Relaxed structures: amorphous SiO2/HfO2 with an oxide layer of 75% Lu and 25% Ce

Each slab has the added oxide between SiO2 below and HfO2 above. Learned potentials melted, quenched and relaxed it. DFT then relaxed only its middle, for up to 12 steps.

A slab (Ce2Hf24Lu6O109Si24), relaxed in r2SCAN:
165
Lattice="10.5 0 0 0 10.5 0 0 0 30" pbc="T T F"
O 2.502 4.258 5.469
O 5.231 5.897 5.692
O 10.445 3.09 5.888
Si 3.899 4.96 6.119
O 7.493 2.953 6.313
O 7.966 6.501 6.348
O 4.702 3.563 6.447
Si 1.437 3.488 6.482
Si 9.06 3.06 6.828
Si 6.396 6.218 6.835
O 0.376 6.528 6.861
O 2.119 2.193 7.147
O 3.147 6.063 7.092
Si 6.14 3.351 7.196
Si 9.309 6.097 7.231
O 9.16 4.525 7.473
O 5.918 7.503 7.691
O 1.319 4.409 7.842
O 6.425 4.864 7.773
Si 1.668 5.991 7.782
O 9.197 1.808 7.862
O 5.834 2.175 8.265
O 5.696 10.062 8.43
O 3.481 0.656 8.511
Si 2.323 1.757 8.699
O 9.209 6.753 8.679
Si 5.029 0.92 8.93
Si 6.169 8.598 8.851
O 7.749 8.847 9.042
O 0.892 1.212 9.221
Si 9.854 1.72 9.344
O 1.892 6.64 9.261
Si 8.829 7.885 9.778
O 2.995 2.677 9.871
O 8.459 1.152 10.056
O 5.539 7.922 10.194
O 9.981 8.804 10.336
O 10.125 2.979 10.39
O 5.625 1.057 10.453
O 6.049 5.318 10.873
Si 1.812 6.903 10.872
Si 7.151 1.399 10.988
O 7.963 7.133 10.973
Si 6.385 6.886 11.11
Si 3.172 2.621 11.492
O 0.373 6.497 11.541
O 2.224 8.378 11.452
O 6.992 2.936 11.563
O 2.807 5.964 11.791
Si 0.156 2.511 11.868
O 4.404 3.538 11.924
Si 5.92 4.095 11.932
O 1.711 3.209 12.003
O 0.228 0.958 12.058
Lu 0.437 9.389 12.059
O 7.452 0.384 12.208
O 3.307 1.193 12.226
O 5.861 7.215 12.632
Lu 1.045 5.084 12.881
O 9.957 3.357 13.071
Lu 3.462 7.514 13.342
O 6.156 4.75 13.428
Si 6.983 0.473 13.743
Si 3.867 0.604 13.668
O 5.447 1.012 13.803
O 3.538 9.557 13.759
Si 6.044 6.284 13.991
O 0.119 8.998 14.116
O 2.342 5.79 14.42
O 7.86 1.64 14.521
O 7.135 9.564 14.451
O 3.2 1.472 14.901
O 7.412 6.56 14.881
O 4.855 6.864 14.857
Hf 9.667 2.608 15.084
O 0.173 0.897 15.311
O 0.961 3.7 15.292
Si 0.057 9.799 15.495
Si 1.575 5.171 15.716
O 8.453 4.218 15.803
O 0.359 6.208 15.858
Si 7.668 5.553 16.185
Lu 7.062 8.594 16.222
O 9.166 9.229 16.38
O 1.131 9.168 16.601
Ce 6.939 1.888 16.729
Ce 3.049 2.428 16.719
O 8.9 1.979 16.903
O 5.04 3.013 16.88
O 6.252 5.342 16.914
O 5.845 10.243 16.918
O 2.418 4.823 17.046
Hf 10.33 7.566 17.136
O 8.492 6.563 17.205
O 3.56 0.887 18.363
Hf 5.376 4.599 18.605
O 0.417 6.249 18.61
O 7.137 3.388 18.666
O 7.194 8.743 18.697
O 0.032 0.802 18.764
O 7.195 0.804 18.808
O 3.49 3.441 18.833
O 3.692 8.787 18.779
Lu 1.819 10.036 18.839
O 0.266 3.643 18.892
O 10.409 8.713 18.874
Hf 5.333 10.026 18.853
Lu 8.876 4.802 19.026
Hf 1.962 4.869 19.191
O 3.897 5.939 19.199
Hf 8.899 10.206 19.216
O 6.617 5.859 19.558
Hf 0.168 2.187 20.309
Hf 3.546 7.548 20.346
Hf 7.252 7.512 20.345
O 5.295 0.914 20.395
Hf 3.614 2.099 20.35
Hf 7.106 2.213 20.359
O 8.986 6.364 20.448
Hf 0.186 7.415 20.41
O 1.912 1.046 20.46
O 8.881 1.056 20.675
O 5.387 3.511 20.697
O 1.867 6.28 20.666
O 5.408 8.538 20.731
O 1.876 8.802 20.735
O 8.821 3.547 20.779
O 1.927 3.57 20.841
O 8.865 8.887 20.831
O 0.135 2.397 22.463
O 3.632 2.397 22.464
O 7.135 2.399 22.462
O 0.136 7.647 22.465
O 3.634 7.647 22.466
O 7.138 7.648 22.465
O 0.141 4.924 22.66
O 3.639 4.923 22.66
O 7.14 4.926 22.657
O 0.139 10.173 22.659
O 3.638 10.173 22.66
O 7.139 10.174 22.657
Hf 1.889 3.809 22.949
Hf 5.389 3.81 22.947
Hf 8.889 3.811 22.947
Hf 5.388 9.061 22.949
Hf 8.888 9.06 22.95
Hf 1.888 9.059 22.951
Hf 0.139 1.146 24.047
Hf 3.639 1.146 24.048
Hf 7.14 1.146 24.046
Hf 0.141 6.395 24.05
Hf 3.641 6.394 24.05
Hf 7.141 6.395 24.049
O 1.885 2.439 24.422
O 5.386 2.44 24.418
O 8.886 2.44 24.419
O 1.886 7.689 24.425
O 5.387 7.689 24.421
O 8.889 7.69 24.423
O 1.892 5.247 24.474
O 5.392 5.248 24.473
O 8.89 5.248 24.473
O 1.89 10.497 24.474
O 5.391 10.498 24.472
O 8.889 10.498 24.473

A slab (Ce2Hf24Lu6O109Si24), relaxed in r2SCAN:
165
Lattice="10.5 0 0 0 10.5 0 0 0 29" pbc="T T F"
O 4.016 4.548 5.327
O 1.372 5.433 5.446
O 9.2 5.596 5.399
O 5.059 8.904 5.408
O 6.581 5.103 5.533
O 3.246 7.139 5.506
O 7.426 7.683 5.572
O 7.062 10.428 5.645
O 5.934 2.507 5.691
O 8.515 2.015 5.794
O 2.529 9.743 5.785
Si 2.9 5.617 5.914
O 0.161 3.307 5.967
Si 5.436 4.038 5.998
Si 7.759 6.128 5.981
O 0.315 0.647 6.097
Si 0.003 4.905 6.12
Si 3.629 8.592 6.078
Si 6.535 8.962 6.074
Si 7.073 1.446 6.224
Si 9.963 1.967 6.497
Si 1.467 10.311 6.87
O 2.956 5.472 7.539
O 5.168 4.098 7.614
O 7.894 6.068 7.592
O 0.84 8.974 7.588
O 10.377 5.223 7.719
O 3.792 8.636 7.714
O 6.391 8.9 7.713
O 7.075 1.338 7.843
O 2.117 0.875 7.943
O 9.82 1.981 8.117
O 5.305 6.587 8.073
Si 4.356 5.309 8.338
O 4.625 1.343 8.422
Si 5.158 8.145 8.455
Si 9.157 5.873 8.572
O 9.591 7.387 9.001
Si 0.123 8.648 8.992
Si 3.16 1.308 9.104
Si 6.104 1.59 9.091
O 9.836 10.03 9.355
Si 9.757 1.155 9.585
O 2.694 2.752 9.703
O 6.529 3.032 9.729
O 8.674 4.871 9.757
O 3.967 5.26 9.899
O 1.309 8.223 10.026
O 5.053 8.456 9.978
O 6.058 0.558 10.363
O 3.405 0.396 10.464
O 0.597 1.516 10.514
Si 7.399 4.169 10.487
O 8.602 1.455 10.671
O 6.346 5.346 10.788
Si 1.596 2.805 10.921
O 0.814 4.143 11.187
Si 4.816 5.435 11.255
Si 4.76 0.443 11.378
Si 5.604 8.318 11.47
Si 1.035 7.938 11.599
O 7.163 8.343 11.611
O 10.337 6.868 11.849
O 7.933 3.748 11.957
O 4.859 6.938 11.959
O 0.402 9.31 12.179
O 4.887 9.56 12.241
O 2.161 2.183 12.343
O 5.044 1.646 12.409
O 4.121 4.604 12.43
O 2.308 7.521 12.489
Lu 9.867 4.818 12.6
Lu 8.893 8.29 12.677
Ce 7.596 1.733 12.812
Lu 0.469 0.821 12.873
O 8.95 10.484 13.254
O 8.315 6.243 13.479
O 9.708 2.615 13.618
Lu 3.754 2.837 13.697
Ce 3.514 6.552 13.897
O 0.331 4.943 14.482
O 5.821 6.371 14.526
O 5.888 3.098 14.577
Si 7.418 6.798 14.68
O 7.923 8.363 14.787
O 7.237 0.761 14.859
O 0.652 10.162 14.877
O 3.697 4.822 15.012
O 3.93 0.531 15.125
O 1.858 2.418 15.108
Hf 8.962 10.325 15.363
Hf 0.037 3.395 15.554
O 3.421 7.995 15.577
Hf 2.454 9.935 15.729
Hf 5.574 4.654 15.799
Lu 5.674 1.431 16.128
O 9.474 1.612 16.102
O 7.577 6.127 16.17
Si 2.566 2.435 16.599
O 4.106 2.849 16.552
O 8.994 9.265 17.133
O 2.199 0.983 17.284
O 6.511 3.48 17.267
O 1.746 3.645 17.295
O 9.503 4.078 17.279
O 5.004 5.706 17.543
O 2.543 9.065 17.536
Hf 7.858 7.533 17.647
Hf 3.958 7.564 17.607
O 5.892 8.444 17.606
O 6.885 0.701 17.821
Lu 8.434 2.243 17.881
O 9.651 6.924 18.346
O 2.581 6.43 18.452
O 4.375 0.736 18.909
O 9.857 1.09 18.861
Hf 6.048 4.548 18.947
Hf 2.439 4.617 18.985
Hf 9.381 5.103 19.019
O 7.379 6.056 18.96
Hf 5.91 9.961 19.028
Hf 9.617 9.753 19.06
Hf 2.65 10.295 19.076
O 4.211 3.803 19.538
O 4.125 8.754 19.494
O 7.736 8.932 19.524
O 7.834 3.591 19.55
O 0.626 4.104 19.605
O 0.891 9.15 19.592
O 2.478 4.886 21.193
O 5.98 4.887 21.192
O 9.478 4.886 21.192
O 2.477 10.138 21.205
O 5.98 10.137 21.202
O 9.476 10.138 21.207
O 2.478 2.357 21.392
O 5.976 2.358 21.393
O 9.476 2.359 21.393
O 2.478 7.612 21.397
O 5.977 7.611 21.396
O 9.478 7.611 21.397
Hf 0.728 3.472 21.674
Hf 4.227 3.471 21.676
Hf 7.726 3.473 21.675
Hf 0.728 8.726 21.689
Hf 4.228 8.724 21.687
Hf 7.727 8.725 21.688
Hf 2.477 0.889 22.787
Hf 5.977 0.886 22.786
Hf 9.476 0.89 22.788
Hf 2.477 6.133 22.779
Hf 5.977 6.134 22.779
Hf 9.477 6.133 22.779
O 0.727 4.838 23.149
O 4.229 4.838 23.149
O 7.73 4.839 23.149
O 0.728 2.034 23.204
O 4.226 2.032 23.207
O 7.725 2.034 23.205
O 0.728 7.278 23.208
O 4.226 7.278 23.209
O 7.725 7.279 23.208
O 0.728 10.092 23.164
O 4.231 10.09 23.161
O 7.725 10.091 23.163

A slab (Ce2Hf24Lu6O109Si24), relaxed in r2SCAN:
165
Lattice="10.5 0 0 0 10.5 0 0 0 29" pbc="T T F"
O 6.726 3.791 5.041
O 4.233 2.712 5.111
O 1.91 1.123 5.5
O 9.252 4.657 5.537
Si 5.255 3.833 5.726
O 4.84 5.424 5.705
O 0.233 6.815 5.854
O 0.331 9.541 5.876
Si 3.357 1.663 6.027
Si 7.985 3.82 6.069
O 4.16 0.255 6.255
O 8.543 8.26 6.329
O 8.288 2.269 6.387
Si 10.364 5.351 6.492
Si 10.164 8.204 6.489
Si 1.011 0.326 6.602
O 1.026 4.237 6.635
O 6.202 9.382 6.729
O 4.175 7.852 6.861
Si 4.406 6.244 7.07
Si 4.647 9.438 7.108
O 10.489 1.35 7.307
O 2.946 2.609 7.308
O 5.408 3.419 7.323
Si 7.622 9.087 7.382
O 7.623 4.59 7.459
O 3.037 5.492 7.461
Si 8.918 1.454 7.625
Si 2.288 4.052 7.636
O 8.337 10.475 7.719
O 1.908 10.267 7.826
O 9.9 5.67 8.024
O 10.433 8.205 8.103
Si 6.268 4.406 8.312
O 5.475 5.844 8.279
O 4.267 9.809 8.649
O 7.386 8.302 8.768
O 8.599 2.178 9.023
Si 10.288 6.881 9.03
O 1.942 4.021 9.213
Si 2.768 10.241 9.23
O 6.561 3.774 9.745
O 1.194 6.548 9.837
O 2.794 1.119 10.024
Si 7.622 2.636 10.206
O 9.292 7.296 10.237
Si 7.82 8.061 10.305
O 1.993 9.265 10.35
Si 1.638 5.046 10.388
O 6.814 1.4 10.797
O 8.049 9.498 11.001
O 0.267 4.624 11.087
O 6.841 7.085 11.131
O 8.501 3.327 11.397
O 2.832 5.273 11.448
Si 7.031 0.071 11.727
Lu 1.631 0.58 11.687
O 0.299 2.106 11.871
Si 10.076 3.484 11.95
Lu 0.972 7.952 11.866
O 5.643 9.867 11.957
O 5.369 5.178 12.286
Si 3.837 4.772 12.648
Si 6.327 6.494 12.575
O 0.147 9.694 12.743
O 3.681 3.201 12.913
O 10.224 6.651 12.927
O 7.913 0.673 13.001
O 2.667 7.861 13.166
O 7.66 5.798 13.308
O 2.798 0.287 13.402
O 9.749 3.931 13.48
O 5.624 7.53 13.53
Lu 4.506 9.372 13.595
Ce 7.852 3.093 13.818
Si 8.963 6.687 13.867
O 5.205 0.944 14.14
O 3.429 5.458 14.074
O 8.469 8.23 14.063
Hf 9.29 10.139 14.17
Hf 3.449 1.868 14.351
Si 2.759 6.902 14.466
O 9.575 1.605 14.925
O 1.356 6.546 15.154
O 1.643 2.236 15.282
O 6.988 3.022 15.523
O 9.069 6.263 15.482
O 3.684 7.672 15.548
O 7.663 10.067 15.525
Lu 6.273 0.994 15.92
Si 0.197 2.193 15.958
O 10.095 9.239 16.11
O 4.197 2.298 16.286
Lu 8.108 8.24 16.345
O 4.422 10.122 16.412
Hf 0.283 5.672 16.498
O 10.378 3.657 16.689
O 0.056 1.258 17.329
Lu 3.759 4.183 17.299
Hf 4.375 8.258 17.299
O 6.31 8.34 17.503
O 2.042 5.386 17.561
O 5.02 5.922 17.691
Hf 3.986 0.966 17.949
O 6.215 0.984 18.042
O 0.037 6.816 18.097
Ce 0.067 9.553 18.128
O 2.273 9.891 18.123
O 2.227 2.624 18.283
O 8.487 9.291 18.506
O 4.703 2.848 18.814
Hf 0.009 2.585 18.922
O 4.629 9.643 18.926
O 8.548 2.798 18.982
O 3.394 7.465 19.163
Hf 6.657 9.592 19.317
Hf 1.629 6.19 19.398
Hf 6.702 2.575 19.547
Hf 5.103 6.095 19.624
O 3.414 4.931 19.787
O 3.353 0.93 20.043
O 0.852 4.256 20.048
Hf 2.865 9.405 19.979
O 0.439 1.056 20.072
Hf 2.979 2.937 20.058
O 1.108 8.127 20.125
O 6.111 4.457 20.208
O 5.984 7.856 20.212
O 6.286 0.832 20.37
O 2.026 2.684 21.846
O 7.276 2.687 21.845
O 2.023 6.175 21.847
O 7.275 6.177 21.847
O 2.022 9.675 21.843
O 7.271 9.68 21.842
O 4.748 2.677 22.046
O 9.997 2.679 22.04
O 4.746 6.175 22.047
O 9.996 6.178 22.043
O 4.743 9.673 22.04
O 9.995 9.679 22.034
Hf 0.609 0.928 22.326
Hf 5.857 0.925 22.327
Hf 0.612 4.428 22.33
Hf 5.862 4.427 22.334
Hf 0.608 7.927 22.326
Hf 5.857 7.925 22.329
Hf 3.273 2.674 23.433
Hf 8.524 2.676 23.43
Hf 3.272 6.172 23.435
Hf 8.524 6.177 23.432
Hf 3.271 9.671 23.43
Hf 8.523 9.677 23.426
O 1.975 0.929 23.8
O 7.226 0.931 23.799
O 1.979 4.427 23.808
O 7.23 4.43 23.809
O 1.975 7.924 23.802
O 7.227 7.932 23.801
O 4.416 0.919 23.853
O 9.668 0.925 23.851
O 4.421 4.423 23.859
O 9.671 4.426 23.853
O 4.417 7.924 23.857
O 9.668 7.93 23.852

A slab (Ce2Hf24Lu6O109Si24), relaxed in r2SCAN:
165
Lattice="10.5 0 0 0 10.5 0 0 0 30" pbc="T T F"
O 2.177 1.953 5.369
O 4.917 3.121 5.631
O 10.025 1.533 5.787
O 7.594 2.522 5.883
O 1.139 9.95 5.889
O 7.888 10.375 6.016
Si 1.027 1.058 6.147
Si 3.613 2.255 6.142
O 4.228 0.771 6.316
Si 8.544 1.323 6.432
O 7.317 7.693 6.413
Si 6.32 3.353 6.468
O 6.665 4.953 6.475
O 0.892 7.412 6.628
O 9.104 5.886 6.748
O 3.289 8.769 6.767
Si 1.653 8.799 6.936
O 0.946 4.78 6.97
Si 7.343 9.203 7.016
Si 7.544 6.204 7.055
Si 0.102 6.146 7.277
Si 4.272 9.977 7.285
O 3.107 3.1 7.442
O 5.803 9.532 7.408
O 1.308 1.248 7.753
O 6.145 2.661 7.946
Si 2.081 4.221 7.977
O 8.712 1.345 8.076
O 3.034 5.487 8.333
O 8.376 9.32 8.296
O 1.35 9.315 8.478
O 7.179 6.339 8.634
O 3.615 0.023 8.67
Si 2.012 0.276 8.864
O 10.498 6.438 8.857
Si 8.544 0.18 9.2
O 5.209 4.563 9.152
O 1.168 3.921 9.282
Si 5.773 3.095 9.467
Si 4.096 5.604 9.514
Si 0.117 5.051 9.844
O 4.894 6.995 9.86
Si 6.548 6.765 10.042
O 7.243 0.483 10.101
O 9.181 4.403 10.093
O 9.851 0.02 10.172
O 4.567 2.262 10.243
O 2.055 1.089 10.255
O 7.035 3.21 10.462
O 6.976 8.117 10.774
O 3.443 5.339 10.965
O 6.744 5.573 11.101
Si 3.23 1.813 11.156
O 0.912 5.436 11.239
Si 8.089 4.616 11.332
O 2.421 3.119 11.79
Si 9.775 10.446 11.825
Si 2.263 4.705 11.925
Ce 6.635 1.437 12.012
O 8.995 5.868 12.102
O 9.042 8.917 12.097
O 3.738 0.797 12.275
Lu 0.236 7.41 12.299
O 2.269 7.995 12.319
Si 7.42 8.636 12.266
O 8.812 1.081 12.371
Lu 4.154 7.054 12.377
O 0.672 10.147 12.545
O 8.099 3.566 12.632
O 6.545 9.908 12.657
O 5.372 3.214 12.91
O 2.453 5.491 13.291
O 7.219 7.55 13.436
Lu 2.599 9.851 13.414
O 5.022 5.808 13.802
O 4.386 8.583 13.778
Si 5.323 4.263 14.116
Si 7.894 3.199 14.216
Lu 8.548 6.067 14.218
O 0.064 6.832 14.281
O 7.224 1.8 14.549
O 6.903 4.405 14.725
O 9.276 3.692 14.928
Lu 2.015 6.525 15.221
O 4.476 3.601 15.357
Ce 5.777 8.074 15.353
O 1.708 3.957 15.453
O 2.184 8.864 15.537
O 2.694 0.954 15.582
O 7.069 9.544 15.835
O 7.681 6.751 16.02
Lu 6.258 0.852 16.279
O 4.133 6.547 16.289
Hf 3.067 2.79 16.412
Hf 0.039 3.818 16.429
Si 2.904 10.028 16.427
O 4.513 9.804 16.492
O 0.762 5.687 16.941
O 4.566 1.862 17.496
O 0.978 2.424 17.529
O 7.73 1.882 17.566
O 9.09 4.722 17.816
Hf 7.981 6.537 17.893
O 2.332 10.284 17.989
Hf 4.581 5.995 18.064
O 6.115 7.57 18.123
O 3.117 4.496 18.165
O 6.376 4.948 18.16
O 9.549 7.674 18.236
O 2.661 7.112 18.388
Hf 7.689 3.539 18.654
Hf 1.488 5.537 18.715
O 6.263 10.373 18.772
O 9.746 10.406 18.832
Hf 0.966 1.018 19.063
Hf 4.594 1.035 19.266
Hf 8.019 0.717 19.366
O 9.444 2.463 19.477
O 2.72 1.975 19.633
O 6.232 2.366 19.643
Hf 2.679 8.385 19.938
Hf 6.154 8.449 19.907
Hf 9.783 8.533 19.932
O 4.488 6.81 20.111
O 7.799 6.762 20.109
O 4.301 9.537 20.063
O 0.874 6.866 20.169
O 1.105 9.553 20.208
O 7.949 9.38 20.347
O 1.001 4.262 20.668
O 7.888 4.124 20.845
O 4.391 4.157 21.016
O 0.795 1.693 21.229
O 7.993 1.569 21.287
O 4.488 1.669 21.303
Hf 2.687 3.088 21.384
Hf 9.683 3.11 21.413
Hf 6.106 3.188 21.537
O 6.151 7.594 21.849
O 2.649 7.595 21.855
O 9.663 7.591 21.854
Hf 0.921 6.058 22.053
Hf 4.421 6.061 22.052
Hf 7.925 6.058 22.051
O 6.171 5.075 22.549
O 2.654 10.165 22.531
O 6.159 10.167 22.52
O 9.654 10.162 22.534
O 2.67 5.072 22.55
O 9.669 5.068 22.559
Hf 0.899 0.764 23.079
Hf 4.401 0.766 23.068
Hf 7.902 0.766 23.08
O 2.659 2.102 23.234
O 6.158 2.102 23.236
O 9.661 2.098 23.252
Hf 2.656 8.498 23.66
Hf 6.157 8.502 23.655
Hf 9.66 8.494 23.662
O 0.911 7.243 23.798
O 4.41 7.247 23.792
O 7.91 7.249 23.789
O 0.906 9.684 24.38
O 4.412 9.688 24.372
O 7.9 9.687 24.38

A slab (Ce2Hf24Lu6O109Si24), relaxed in r2SCAN:
165
Lattice="10.5 0 0 0 10.5 0 0 0 29" pbc="T T F"
O 7.251 0.693 5.266
O 0.292 7.362 5.297
O 4.544 0.043 5.35
O 1.915 9.595 5.422
O 9.718 9.804 5.382
O 3.735 7.748 5.491
O 5.562 2.706 5.74
O 0.119 4.393 5.715
Si 5.759 1.071 5.903
Si 0.486 8.895 5.867
Si 3.477 9.357 5.872
Si 8.717 0.44 5.998
O 9.642 1.796 5.997
O 4.323 5.068 5.997
Si 0.344 5.976 6.194
Si 3.5 6.407 6.453
Si 5.507 4.121 6.612
Si 10.071 3.192 6.709
O 6.832 5.11 6.744
O 1.92 6.02 6.671
O 9.479 6.137 7.123
O 5.866 0.78 7.5
O 8.721 3.647 7.474
O 0.529 8.757 7.501
O 3.595 9.379 7.501
O 8.28 10.356 7.47
Si 8.234 5.179 7.611
O 0.654 3.058 7.925
O 4.152 6.838 7.88
O 6.113 8.684 7.886
O 5.189 3.599 8.12
Si 6.819 10.139 8.153
Si 4.563 8.34 8.305
O 0.574 0.648 8.497
O 3.013 2.114 8.576
Si 1.433 1.985 8.858
Si 0.458 9.596 8.873
O 2.805 4.694 8.969
Si 3.852 3.48 9.062
O 7.988 5.414 9.183
O 9.6 9.185 9.672
O 6.977 10.346 9.738
O 10.412 6.619 9.762
O 1.647 9.052 9.843
O 4.346 8.53 9.88
Lu 1.16 5.024 10.122
O 1.206 2.519 10.397
O 5.91 6.169 10.489
Si 9.675 7.805 10.532
O 4.263 3.513 10.639
Si 7.481 5.913 10.632
O 3.991 0.616 10.725
O 8.227 7.312 11.019
O 2.307 6.621 11.052
Si 4.137 9.602 11.092
Si 1.785 8.152 11.206
Si 6.896 10.449 11.321
O 7.815 4.858 11.843
Ce 4.346 5.716 11.769
O 0.225 8.175 11.825
O 6.782 1.442 11.882
O 5.611 9.489 11.86
O 2.958 8.927 12.021
Si 1.028 2.458 12.068
Lu 4.716 2.032 12.153
O 1.099 4.142 12.207
O 7.999 9.834 12.295
O 10.192 1.693 12.359
O 2.344 1.937 12.907
O 5.62 3.868 12.985
Si 7.202 4.134 13.185
O 5.147 6.909 13.303
Hf 8.621 0.979 13.538
O 3.174 4.922 13.646
O 0.98 6.421 13.605
Si 1.538 4.92 13.69
O 4.328 0.602 13.752
O 8.215 3.058 13.809
O 8.101 7.614 13.91
Lu 6.382 9.028 13.891
Hf 10.154 7.809 14.136
O 9.764 9.78 14.057
Si 2.858 0.988 14.259
O 7.042 5.192 14.462
O 1.797 10.313 14.53
O 7.105 0.294 14.771
O 0.873 4.011 14.786
Lu 4.754 5.623 15.037
Si 7.812 6.482 15.049
O 9.773 1.549 15.24
O 9.332 6.093 15.447
O 2.9 1.847 15.636
Lu 9.641 3.55 15.841
Hf 0.251 10.398 15.759
O 3.419 6.882 15.851
O 6.623 7.188 15.921
O 0.111 8.335 15.986
O 7.71 3.351 16.842
Ce 6.784 1.511 17.069
O 4.864 0 17.34
O 8.548 0.256 17.32
O 1.427 0.182 17.416
O 4.992 5.287 17.378
Hf 3.237 1.294 17.525
O 1.436 5.342 17.454
O 4.825 2.603 17.57
Lu 10.314 6.814 17.599
Hf 3.123 6.529 17.721
O 8.282 5.892 17.778
Hf 6.436 6.753 17.983
O 10.081 3.372 18.077
O 1.799 7.853 18.342
O 4.617 7.683 18.528
O 6.979 8.496 18.674
O 2.542 2.655 18.808
O 9.91 8.483 18.816
Hf 8.398 4.221 18.922
Hf 5.01 3.979 19.034
Hf 1.272 4.148 19.049
Hf 5.092 9.54 19.07
Hf 1.216 9.578 19.102
Hf 8.487 9.85 19.068
O 6.8 3.001 19.18
O 3.192 10.466 19.438
O 6.639 0.321 19.542
O 3.193 5.24 19.482
O 10.184 0.371 19.642
O 10.131 5.43 19.597
O 6.491 5.482 19.564
O 1.395 4.267 21.206
O 4.895 4.265 21.203
O 8.392 4.267 21.206
O 1.397 9.518 21.203
O 4.894 9.514 21.204
O 8.392 9.517 21.201
O 1.395 1.544 21.398
O 4.894 1.541 21.399
O 8.394 1.543 21.398
O 1.394 6.792 21.397
O 4.894 6.789 21.398
O 8.393 6.792 21.398
Hf 3.144 0.427 21.689
Hf 6.644 0.426 21.689
Hf 10.144 0.429 21.685
Hf 3.143 5.676 21.687
Hf 6.643 5.676 21.689
Hf 10.143 5.678 21.689
Hf 1.396 3.012 22.789
Hf 4.895 3.011 22.787
Hf 8.394 3.012 22.789
Hf 1.395 8.262 22.785
Hf 4.894 8.26 22.788
Hf 8.394 8.262 22.785
O 3.144 1.862 23.216
O 6.645 1.862 23.215
O 10.144 1.864 23.213
O 3.145 4.303 23.16
O 6.642 4.303 23.161
O 10.144 4.306 23.162
O 3.143 7.112 23.212
O 6.644 7.112 23.214
O 10.144 7.115 23.213
O 3.143 9.553 23.161
O 6.645 9.553 23.16
O 10.143 9.555 23.155
